Relaxed crystal structures

HgPdP2O7 (C2/c), relaxed in r2SCAN:
{"group": "C2/c", "cell": {"a": 14.309, "b": 4.905, "c": 8.877, "beta": 101.28}, "sites": [["Hg", "4c", 0.25, 0.25, 0], ["Pd", "4a", 0, 0, 0], ["P", "8f", 0.101, 0.365, 0.2764], ["O", "4e", 0, 0.5207, 0.25], ["O", "8f", 0.1047, 0.2206, 0.1254], ["O", "8f", 0.1069, 0.1794, 0.4152], ["O", "8f", 0.178, 0.4179, 0.7976]]}

Na2PO3 (C2/m), relaxed in r2SCAN:
{"group": "C2/m", "cell": {"a": 5.649, "b": 9.046, "c": 6.541, "beta": 111.82}, "sites": [["Na", "4g", 0, 0.1624, 0], ["Na", "4h", 0, 0.299, 0.5], ["P", "4i", 0.431, 0, 0.8234], ["O", "4i", 0.3298, 0, 0.2363], ["O", "8j", 0.2227, 0.3568, 0.2489]]}
